Relaxed structures from a DFT study of interstitial O in a stack of monoclinic HfO2(001) between TiN(111) electrodes

They can include metastable forms and reference structures, such as a clean host or a free molecule. Learned potentials proposed many of the starting structures, and made any amorphous part.

A periodic cell (Hf72N60O145Ti80, net moment 0.4 μB), relaxed in r2SCAN:
357
Lattice="15.3412 0 0 0 10.3626 0 -0.6477 1.15 25.4566" pbc="T T T"
Ti 4.859 7.963 0.015
Ti 9.412 0.087 0.127
Ti 0.297 0.217 0.079
Ti 6.45 0.169 0.074
Ti 1.753 2.72 0.11
Ti 4.88 2.703 0.058
Ti 7.958 2.783 0.084
Ti 9.421 5.333 0.104
Ti 0.253 5.405 0.1
Ti 1.75 7.938 0.122
Ti 7.905 7.95 0.06
N 1.86 0.999 1.142
N 11.04 1.019 1.123
N 14.085 1.052 1.129
N 3.347 3.597 1.137
N 6.404 3.631 1.132
N 12.559 3.649 1.114
N 1.843 6.183 1.119
N 4.856 6.194 1.122
N 11.033 6.2 1.096
N 14.048 6.24 1.132
N 0.241 8.808 1.146
N 12.539 8.827 1.097
N 4.86 1.006 1.15
N 7.941 1.034 1.217
N 0.269 3.619 1.154
N 9.5 3.599 1.161
N 7.935 6.208 1.167
N 9.482 8.748 1.172
N 3.332 8.773 1.164
N 6.412 8.775 1.168
Ti 3.342 1.839 2.337
Ti 12.567 1.881 2.279
Ti 1.83 4.485 2.339
Ti 4.868 4.465 2.294
Ti 11.042 4.483 2.305
Ti 14.063 4.482 2.305
Ti 3.34 7.029 2.319
Ti 9.478 7.08 2.336
Ti 12.546 7.056 2.262
Ti 4.874 9.647 2.334
Ti 1.822 9.655 2.348
Ti 11.031 9.662 2.33
Ti 14.064 9.66 2.297
Ti 0.283 1.881 2.376
Ti 6.426 1.895 2.367
Ti 9.464 1.91 2.362
Ti 7.927 4.481 2.358
Ti 6.417 7.041 2.352
Ti 0.261 7.082 2.37
Ti 7.947 9.642 2.383
N 12.544 0.175 3.55
N 1.809 2.727 3.592
N 4.87 2.74 3.575
N 7.956 2.759 3.6
N 11.027 2.765 3.569
N 14.071 2.759 3.558
N 0.276 5.335 3.582
N 3.337 5.33 3.581
N 6.404 5.333 3.576
N 9.493 5.335 3.586
N 12.545 5.359 3.55
N 1.808 7.908 3.604
N 4.871 7.913 3.579
N 7.955 7.918 3.594
N 11.021 7.935 3.567
N 14.066 7.94 3.558
N 0.272 10.503 3.586
N 3.336 10.499 3.595
N 6.407 10.515 3.584
N 9.498 10.52 3.594
Ti 1.794 1.014 4.846
Ti 4.868 0.992 4.823
Ti 7.943 1.035 4.81
Ti 14.083 1.032 4.791
Ti 11.016 1.058 4.831
Ti 0.28 3.615 4.806
Ti 3.338 3.586 4.801
Ti 6.419 3.6 4.81
Ti 9.479 3.62 4.85
Ti 12.541 3.61 4.817
Ti 4.867 6.165 4.81
Ti 7.945 6.218 4.816
Ti 11.016 6.234 4.836
Ti 14.08 6.199 4.785
Ti 0.278 8.795 4.827
Ti 3.321 8.765 4.84
Ti 6.425 8.782 4.814
Ti 12.545 8.786 4.804
Ti 1.791 6.185 4.85
Ti 9.482 8.794 4.853
N 0.264 1.848 6.011
N 3.343 1.838 6.02
N 6.415 1.868 5.999
N 9.5 1.895 6.005
N 12.509 1.935 6.023
N 1.81 4.421 6.022
N 4.87 4.48 5.989
N 7.933 4.469 6.033
N 11.026 4.495 6.024
N 14.088 4.475 5.992
N 0.274 7.04 6.038
N 3.338 7.036 6.026
N 6.418 7.038 6
N 9.509 7.067 6.006
N 12.508 7.109 6.024
N 4.876 9.665 5.993
N 7.949 9.653 6.026
N 11.018 9.673 6.013
N 14.071 9.663 5.983
N 1.812 9.587 6.064
Ti 12.597 10.561 7.05
Ti 1.801 2.687 7.133
Ti 14.093 2.716 7.083
Ti 4.91 2.76 7.061
Ti 0.253 5.256 7.141
Ti 6.42 5.294 7.109
Ti 9.473 5.378 7.115
Ti 12.63 5.376 7.07
Ti 14.078 7.909 7.086
Ti 4.944 7.957 7.067
Ti 0.238 10.427 7.138
Ti 6.445 10.483 7.099
Ti 9.477 10.567 7.114
Ti 7.948 2.697 7.166
Ti 3.34 5.272 7.157
Ti 7.965 7.878 7.16
Ti 3.367 10.453 7.196
Ti 11.013 2.842 7.266
Ti 1.813 7.835 7.301
Ti 11.023 8.025 7.272
O 13.937 1.051 8.412
O 3.369 3.391 8.392
O 6.316 3.57 8.432
O 13.998 6.266 8.416
O 3.622 8.742 8.399
O 0.07 8.834 8.429
O 6.416 8.784 8.378
O 7.953 0.889 8.542
O 0.423 3.465 8.54
O 7.921 6.074 8.538
O 11.209 2.879 9.281
O 11.214 8.039 9.293
O 1.832 7.512 9.385
Hf 3.943 6.923 9.582
Hf 4.19 1.734 9.653
Hf 9.525 1.897 9.687
Hf 9.518 7.056 9.676
Hf 2.11 4.406 9.82
Hf -0.217 7.26 9.832
Hf 14.975 2.026 9.882
Hf 12.237 4.486 9.898
Hf 2.107 9.558 9.856
Hf 12.248 9.641 9.896
Hf 7.178 4.588 9.979
Hf 7.273 9.725 9.963
O 5.583 0.481 10.316
O 5.468 5.689 10.323
O 0.488 5.47 10.422
O 10.605 5.534 10.398
O 10.636 10.729 10.396
O 0.552 10.733 10.454
O 13.741 3.358 10.847
O 13.794 8.539 10.837
O 8.679 3.362 10.909
O 8.735 8.527 10.921
O 3.509 3.263 10.978
O 3.559 8.475 11.076
O 3.146 0.677 11.179
O 8.288 0.785 11.233
O 13.468 0.81 11.187
O 3.053 5.821 11.236
O 8.254 5.97 11.233
O 13.429 5.956 11.215
O 0.955 3.149 11.402
O 6.262 3.565 11.601
O 0.977 8.483 11.573
O 6.324 8.762 11.621
O 11.438 3.638 11.847
O 11.48 8.836 11.847
Hf 4.671 4.803 12.136
Hf 14.887 4.763 12.128
Hf 9.81 4.805 12.209
Hf 4.698 9.938 12.156
Hf 14.896 9.943 12.157
Hf 9.831 9.986 12.212
Hf 2.412 2.173 12.559
Hf 7.533 2.241 12.563
Hf 12.661 2.216 12.559
Hf 2.417 7.381 12.585
Hf 7.541 7.417 12.583
Hf 12.675 7.384 12.555
O 5.932 1.017 12.941
O 11.008 6.26 12.943
O 0.855 0.888 13.014
O 11.019 1.072 12.951
O 0.832 6.085 12.989
O 5.927 6.194 12.951
O 3.993 3.311 13.528
O 14.24 3.269 13.503
O 14.237 8.454 13.528
O 9.114 3.304 13.555
O 4.019 8.499 13.582
O 9.123 8.49 13.566
O 13.784 0.627 13.819
O 3.558 0.669 13.788
O 8.665 0.668 13.817
O 8.665 5.849 13.824
O 13.783 5.805 13.821
O 3.565 5.858 13.808
O 1.59 3.017 14.285
O 1.616 8.166 14.349
O 6.73 3.004 14.35
O 6.739 8.173 14.372
O 11.933 2.88 14.484
O 11.934 8.055 14.487
Hf -0.014 1.741 14.769
Hf 5.111 1.774 14.762
Hf 10.231 1.765 14.796
Hf -0.017 6.924 14.775
Hf 10.236 6.948 14.8
Hf 5.112 6.953 14.787
Hf 13.119 4.349 15.214
Hf 2.875 4.363 15.179
Hf 8 4.371 15.205
Hf 2.882 9.548 15.203
Hf 13.118 9.526 15.219
Hf 8.004 9.555 15.209
O 11.419 5.458 15.526
O 11.418 10.637 15.52
O 1.247 5.558 15.578
O 6.358 5.559 15.579
O 1.249 10.743 15.586
O 6.352 10.736 15.566
O 4.443 3.256 16.143
O 14.69 3.245 16.153
O 9.568 3.26 16.172
O 4.449 8.433 16.172
O 9.573 8.438 16.185
O 14.694 8.426 16.173
O 3.992 5.898 16.434
O 9.098 5.91 16.433
O 14.22 5.91 16.44
O 3.992 11.083 16.412
O 9.097 11.09 16.414
O 14.222 11.087 16.433
O 2.092 3.617 16.998
O 7.189 3.598 17
O 2.105 8.812 17.035
O 7.206 8.79 17.025
O 12.39 3.707 17.128
O 12.389 8.886 17.129
Hf 0.451 4.811 17.407
Hf 5.554 4.793 17.402
Hf 10.673 4.803 17.408
Hf 0.446 9.987 17.416
Hf 5.55 9.97 17.397
Hf 10.664 9.971 17.398
Hf 3.318 2.206 17.809
Hf 8.442 2.209 17.814
Hf 13.582 2.209 17.833
Hf 3.321 7.383 17.834
Hf 8.451 7.39 17.838
Hf 13.577 7.394 17.855
O 11.853 1.118 18.099
O 11.847 6.319 18.114
O 6.811 0.987 18.219
O 1.662 1.052 18.174
O 1.671 6.219 18.195
O 6.81 6.176 18.229
O -0.203 3.331 18.779
O 4.882 3.316 18.767
O 10.001 3.306 18.775
O -0.202 8.511 18.816
O 4.889 8.496 18.783
O 10.006 8.501 18.806
O 9.541 5.84 19.038
O 4.435 11.038 19.028
O 9.52 11.009 19.003
O 4.443 5.858 19.069
O 14.668 5.856 19.06
O 14.664 11.024 19.061
O 2.537 2.943 19.644
O 7.619 2.978 19.605
O 2.539 8.106 19.676
O 7.638 8.141 19.658
O 12.867 2.816 19.759
O 12.849 8.021 19.787
Hf 11.142 1.719 19.985
Hf 6.008 1.759 20.015
Hf 6.025 6.931 20.043
Hf 11.127 6.926 20.025
Hf 0.878 1.78 20.053
Hf 0.869 6.962 20.075
Hf 8.9 4.35 20.432
Hf 3.722 4.378 20.43
Hf 14.015 4.373 20.443
Hf 3.729 9.564 20.416
Hf 8.873 9.583 20.442
Hf 14.021 9.556 20.483
O 12.306 5.452 20.67
O 12.308 10.604 20.703
O 2.095 5.553 20.817
O 2.101 10.727 20.782
O 7.285 5.583 20.95
O 7.242 10.763 20.962
O 10.546 3.292 21.316
O 0.203 3.228 21.42
O 5.292 3.229 21.375
O 5.316 8.421 21.379
O 10.452 8.459 21.406
O 0.193 8.398 21.488
O 9.944 11.067 21.548
O 4.867 11.059 21.634
O 4.911 5.837 21.715
O -0.273 5.859 21.709
O 9.947 5.88 21.655
O -0.269 11.045 21.692
O 8.098 3.461 22.164
O 2.932 3.662 22.242
O 7.994 8.713 22.293
O 2.992 8.882 22.274
O 13.267 3.843 22.373
O 13.277 9.068 22.505
Hf 6.434 4.593 22.613
Hf 1.271 4.755 22.718
Hf 11.524 4.78 22.674
Hf 1.318 9.95 22.739
Hf 6.316 9.861 22.652
Hf 11.453 9.933 22.691
Hf 14.052 2.047 22.857
Hf 4.034 2.146 22.942
Hf 9.678 2.301 22.935
Hf 4.104 7.325 22.93
Hf 14.088 7.263 22.913
Hf 9.393 7.453 22.933
O 12.12 1.472 23.102
O 12.185 6.614 23.167
O 2.263 1.259 23.332
O 2.476 6.278 23.321
O 5.669 3.122 24.069
O 7.356 5.631 24.149
O 5.721 8.308 24.09
O -0.111 3.072 24.192
O 4.53 10.802 24.235
O 7.257 10.79 24.231
O 10.128 10.935 24.23
O 8.726 2.964 24.538
Ti 11.938 1.308 25.246
Ti 2.659 6.418 25.335
Ti 11.93 6.501 25.265
Ti 2.688 1.198 25.356
Ti 10.391 3.902 25.413
Ti 5.784 6.522 25.45
Ti 10.35 9.108 25.403
Ti 13.445 9.131 25.405
Ti 13.471 3.925 25.451

A periodic cell (Hf72N60O144Ti80, net moment 0.4 μB), relaxed in r2SCAN:
356
Lattice="15.3412 0 0 0 10.3626 0 -0.6477 1.15 25.4566" pbc="T T T"
Ti 4.859 7.963 0.014
Ti 9.413 0.087 0.126
Ti 0.297 0.217 0.079
Ti 6.45 0.17 0.073
Ti 1.753 2.721 0.109
Ti 4.88 2.703 0.057
Ti 7.958 2.784 0.083
Ti 9.421 5.334 0.102
Ti 0.253 5.406 0.099
Ti 1.75 7.939 0.12
Ti 7.905 7.95 0.058
N 1.859 0.999 1.141
N 4.86 1.006 1.15
N 11.039 1.02 1.122
N 14.084 1.052 1.128
N 3.346 3.598 1.136
N 6.404 3.632 1.131
N 12.559 3.649 1.114
N 1.842 6.184 1.119
N 4.856 6.195 1.121
N 11.032 6.201 1.095
N 14.048 6.241 1.132
N 0.241 8.808 1.146
N 12.539 8.828 1.097
N 7.941 1.034 1.216
N 0.269 3.619 1.153
N 9.499 3.599 1.16
N 7.935 6.208 1.166
N 9.482 8.748 1.172
N 3.332 8.774 1.162
N 6.412 8.775 1.167
Ti 3.342 1.839 2.336
Ti 12.566 1.881 2.278
Ti 1.829 4.486 2.338
Ti 4.868 4.466 2.293
Ti 11.042 4.483 2.304
Ti 14.063 4.483 2.304
Ti 3.34 7.03 2.318
Ti 9.478 7.081 2.335
Ti 12.546 7.056 2.261
Ti 4.874 9.647 2.333
Ti 1.822 9.655 2.348
Ti 11.03 9.663 2.33
Ti 14.064 9.661 2.297
Ti 0.282 1.881 2.375
Ti 6.425 1.896 2.367
Ti 9.464 1.911 2.361
Ti 7.926 4.482 2.358
Ti 6.417 7.042 2.352
Ti 0.261 7.083 2.369
Ti 7.947 9.642 2.382
N 12.543 0.176 3.55
N 12.544 5.36 3.55
N 1.809 2.728 3.592
N 4.87 2.741 3.574
N 7.955 2.76 3.6
N 11.026 2.766 3.568
N 14.07 2.76 3.558
N 0.276 5.336 3.582
N 3.337 5.331 3.581
N 6.403 5.334 3.575
N 9.492 5.336 3.586
N 1.807 7.909 3.604
N 4.871 7.914 3.579
N 7.955 7.918 3.594
N 11.02 7.936 3.567
N 14.065 7.94 3.557
N 0.272 10.504 3.585
N 3.335 10.5 3.594
N 6.407 10.516 3.583
N 9.497 10.521 3.593
Ti 1.793 1.015 4.846
Ti 4.868 0.992 4.822
Ti 7.942 1.036 4.81
Ti 14.083 1.033 4.792
Ti 11.016 1.059 4.831
Ti 0.28 3.616 4.807
Ti 3.337 3.587 4.801
Ti 6.418 3.601 4.81
Ti 9.479 3.621 4.85
Ti 12.541 3.61 4.817
Ti 1.79 6.186 4.85
Ti 4.867 6.166 4.809
Ti 7.944 6.219 4.816
Ti 11.015 6.235 4.836
Ti 14.079 6.199 4.783
Ti 0.278 8.796 4.828
Ti 3.32 8.766 4.841
Ti 6.424 8.783 4.814
Ti 12.544 8.787 4.804
Ti 9.481 8.795 4.853
N 0.264 1.849 6.011
N 3.343 1.84 6.019
N 6.414 1.869 5.999
N 9.5 1.896 6.005
N 12.509 1.937 6.024
N 1.809 4.423 6.022
N 4.87 4.482 5.989
N 7.932 4.47 6.034
N 11.025 4.496 6.025
N 14.087 4.476 5.992
N 0.274 7.04 6.037
N 3.337 7.037 6.028
N 6.418 7.039 6
N 9.509 7.069 6.007
N 12.507 7.109 6.023
N 4.875 9.666 5.993
N 7.949 9.654 6.027
N 11.018 9.674 6.013
N 14.071 9.665 5.983
N 1.812 9.588 6.064
Ti 1.8 2.689 7.133
Ti 14.093 2.717 7.085
Ti 4.91 2.762 7.06
Ti 0.252 5.258 7.14
Ti 6.42 5.295 7.109
Ti 9.472 5.379 7.116
Ti 12.629 5.377 7.069
Ti 14.076 7.91 7.083
Ti 4.944 7.958 7.067
Ti 0.239 10.426 7.138
Ti 6.445 10.484 7.099
Ti 9.476 10.568 7.115
Ti 12.597 10.563 7.05
Ti 7.947 2.698 7.167
Ti 3.339 5.274 7.156
Ti 7.965 7.878 7.161
Ti 3.367 10.455 7.195
Ti 11.013 2.843 7.266
Ti 1.811 7.838 7.305
Ti 11.024 8.026 7.273
O 13.937 1.053 8.414
O 3.368 3.397 8.391
O 6.314 3.57 8.433
O 13.998 6.266 8.415
O 3.618 8.741 8.395
O 0.061 8.833 8.423
O 6.414 8.786 8.38
O 7.952 0.891 8.544
O 0.423 3.466 8.545
O 7.922 6.077 8.538
O 11.212 2.879 9.282
O 11.218 8.043 9.295
O 1.827 7.523 9.395
Hf 4.191 1.739 9.65
Hf 3.943 6.925 9.585
Hf 9.526 1.898 9.687
Hf 9.52 7.06 9.677
Hf 2.108 4.406 9.823
Hf -0.221 7.26 9.824
Hf 14.973 2.025 9.887
Hf 12.238 4.487 9.9
Hf 2.12 9.565 9.861
Hf 12.254 9.644 9.901
Hf 7.181 4.589 9.977
Hf 7.271 9.729 9.965
O 5.582 0.488 10.322
O 5.47 5.692 10.32
O 0.49 5.479 10.43
O 10.606 5.537 10.398
O 0.556 10.734 10.45
O 10.641 10.732 10.398
O 13.805 8.541 10.844
O 8.682 3.364 10.91
O 13.748 3.367 10.854
O 8.734 8.53 10.921
O 3.511 3.263 10.976
O 3.581 8.484 11.066
O 3.147 0.684 11.181
O 8.29 0.788 11.234
O 13.475 0.814 11.191
O 3.054 5.814 11.233
O 8.255 5.973 11.233
O 13.429 5.959 11.216
O 0.961 3.165 11.405
O 6.265 3.568 11.602
O 1.005 8.51 11.598
O 6.323 8.769 11.624
O 11.438 3.638 11.846
O 11.483 8.837 11.846
Hf 4.671 4.805 12.133
Hf 14.888 4.775 12.134
Hf 9.811 4.808 12.209
Hf 4.692 9.945 12.154
Hf 14.913 9.944 12.168
Hf 9.832 9.988 12.212
Hf 2.417 2.181 12.56
Hf 7.532 2.243 12.564
Hf 12.665 2.22 12.56
Hf 2.413 7.388 12.589
Hf 7.538 7.422 12.581
Hf 12.678 7.387 12.558
O 5.933 1.017 12.943
O 5.923 6.203 12.949
O 11.012 6.261 12.944
O 0.845 0.921 13.002
O 11.023 1.073 12.952
O 0.831 6.131 12.996
O 3.995 3.31 13.528
O 14.245 3.273 13.505
O 14.243 8.455 13.534
O 9.114 3.307 13.555
O 3.944 8.504 13.592
O 9.118 8.491 13.566
O 13.786 0.63 13.822
O 3.556 0.667 13.786
O 8.668 0.67 13.817
O 13.797 5.808 13.819
O 3.571 5.85 13.806
O 8.664 5.852 13.824
O 1.593 3.022 14.29
O 6.729 3.004 14.352
O 6.721 8.187 14.363
O 11.937 2.885 14.484
O 11.932 8.06 14.484
Hf -0.015 1.748 14.766
Hf 5.105 1.77 14.764
Hf 10.235 1.768 14.796
Hf 0.003 6.94 14.769
Hf 5.108 6.947 14.788
Hf 10.236 6.949 14.799
Hf 2.879 4.365 15.179
Hf 8.001 4.37 15.203
Hf 13.125 4.357 15.216
Hf 2.856 9.514 15.178
Hf 13.12 9.528 15.217
Hf 8.002 9.556 15.207
O 11.422 5.463 15.526
O 11.421 10.64 15.52
O 1.253 5.572 15.577
O 6.358 5.563 15.577
O 1.232 10.705 15.55
O 6.355 10.74 15.566
O 4.444 3.259 16.142
O 14.691 3.248 16.152
O 9.569 3.261 16.171
O 4.442 8.434 16.162
O 9.574 8.439 16.184
O 14.701 8.43 16.162
O 3.996 5.893 16.435
O 9.098 5.911 16.432
O 14.219 5.908 16.449
O 3.993 11.088 16.411
O 9.098 11.09 16.413
O 14.226 11.089 16.434
O 2.09 3.616 16.993
O 7.191 3.6 17
O 2.078 8.773 16.982
O 7.203 8.787 17.019
O 12.389 3.708 17.127
O 12.393 8.886 17.126
Hf 0.451 4.812 17.405
Hf 5.556 4.791 17.403
Hf 10.672 4.803 17.407
Hf 0.44 9.981 17.406
Hf 5.545 9.973 17.39
Hf 10.666 9.971 17.397
Hf 3.32 2.206 17.804
Hf 8.441 2.207 17.813
Hf 13.582 2.211 17.832
Hf 3.319 7.379 17.822
Hf 8.45 7.391 17.836
Hf 13.576 7.39 17.852
O 11.854 1.118 18.098
O 11.846 6.319 18.114
O 1.665 1.041 18.158
O 6.811 0.985 18.219
O 1.676 6.211 18.198
O 6.811 6.176 18.228
O -0.203 3.332 18.776
O 4.883 3.316 18.766
O 10 3.306 18.774
O -0.203 8.511 18.807
O 4.883 8.495 18.774
O 10.005 8.5 18.804
O 9.541 5.84 19.037
O 4.434 11.038 19.026
O 9.521 11.009 19.002
O 4.442 5.859 19.067
O 14.671 5.858 19.062
O 14.665 11.024 19.058
O 2.534 2.943 19.638
O 7.618 2.977 19.605
O 2.527 8.123 19.651
O 7.635 8.144 19.654
O 12.867 2.817 19.757
O 12.848 8.022 19.785
Hf 11.142 1.72 19.984
Hf 0.878 1.779 20.047
Hf 6.007 1.758 20.014
Hf 6.024 6.932 20.041
Hf 11.127 6.926 20.025
Hf 0.871 6.964 20.071
Hf 3.72 4.378 20.428
Hf 8.899 4.35 20.431
Hf 14.015 4.373 20.443
Hf 3.727 9.564 20.409
Hf 8.871 9.584 20.442
Hf 14.02 9.557 20.478
O 12.307 5.453 20.67
O 12.308 10.606 20.701
O 2.101 5.562 20.819
O 2.102 10.731 20.779
O 7.284 5.584 20.948
O 7.242 10.764 20.963
O 10.546 3.292 21.315
O 0.204 3.226 21.416
O 5.291 3.23 21.373
O 5.313 8.422 21.373
O 10.451 8.459 21.404
O 0.192 8.399 21.482
O 9.944 11.068 21.547
O 4.866 11.059 21.632
O 4.911 5.837 21.713
O -0.271 5.859 21.71
O 9.947 5.88 21.654
O -0.269 11.045 21.689
O 8.097 3.464 22.163
O 2.93 3.661 22.238
O 7.992 8.711 22.291
O 2.985 8.875 22.263
O 13.267 3.843 22.373
O 13.276 9.067 22.501
Hf 6.432 4.594 22.613
Hf 1.271 4.756 22.718
Hf 11.524 4.78 22.674
Hf 1.316 9.95 22.736
Hf 6.314 9.862 22.652
Hf 11.453 9.933 22.69
Hf 14.053 2.047 22.856
Hf 4.033 2.146 22.94
Hf 9.675 2.301 22.933
Hf 4.103 7.325 22.927
Hf 14.088 7.265 22.912
Hf 9.393 7.454 22.932
O 12.124 1.47 23.102
O 12.186 6.614 23.166
O 2.264 1.257 23.33
O 2.477 6.277 23.323
O 5.668 3.123 24.066
O 7.356 5.632 24.148
O 5.72 8.307 24.087
O -0.11 3.072 24.19
O 4.531 10.801 24.233
O 7.257 10.79 24.229
O 10.128 10.937 24.229
O 8.724 2.965 24.537
Ti 11.938 1.307 25.246
Ti 2.658 6.418 25.335
Ti 11.93 6.501 25.264
Ti 2.687 1.199 25.355
Ti 10.39 3.902 25.412
Ti 5.784 6.522 25.449
Ti 10.35 9.109 25.402
Ti 13.445 9.131 25.405
Ti 13.471 3.926 25.451
